Relaxed crystal structures

Ta2Te (P4/nmm), relaxed in r2SCAN+D4:
{"group": "P4/nmm", "origin": 2, "cell": {"a": 3.453, "c": 10.963}, "sites": [["Ta", "2c", 0.25, 0.25, 0.07], ["Ta", "2c", 0.25, 0.25, 0.7906], ["Te", "2c", 0.25, 0.25, 0.3488]]}

Hf3Te2 (I4/mmm), relaxed in r2SCAN+D4:
{"group": "I4/mmm", "cell": {"a": 3.69, "c": 18.493}, "sites": [["Hf", "2a", 0, 0, 0], ["Hf", "4e", 0, 0, 0.4076], ["Te", "4e", 0, 0, 0.1637]]}

Hf3Te2 (I4/mmm), relaxed in r2SCAN+rVV10:
{"group": "I4/mmm", "cell": {"a": 3.683, "c": 18.254}, "sites": [["Hf", "2a", 0, 0, 0], ["Hf", "4e", 0, 0, 0.4064], ["Te", "4e", 0, 0, 0.1657]]}

Nb3Te2 (I4/mmm), relaxed in r2SCAN+D4:
{"group": "I4/mmm", "cell": {"a": 3.507, "c": 18.532}, "sites": [["Nb", "2a", 0, 0, 0], ["Nb", "4e", 0, 0, 0.4186], ["Te", "4e", 0, 0, 0.1609]]}

TiTe3 (P21/m), relaxed in r2SCAN+D4:
{"group": "P2_1/m", "cell": {"a": 5.893, "b": 3.756, "c": 10.068, "beta": 98.84}, "sites": [["Ti", "2e", 0.2153, 0.25, 0.3335], ["Te", "2e", 0.0684, 0.25, 0.8211], ["Te", "2e", 0.5979, 0.25, 0.8322], ["Te", "2e", 0.7325, 0.25, 0.4531]]}

Ti3Te2 (I4/mmm), relaxed in r2SCAN+D4:
{"group": "I4/mmm", "cell": {"a": 3.528, "c": 17.931}, "sites": [["Ti", "2a", 0, 0, 0], ["Ti", "4e", 0, 0, 0.415], ["Te", "4e", 0, 0, 0.1581]]}
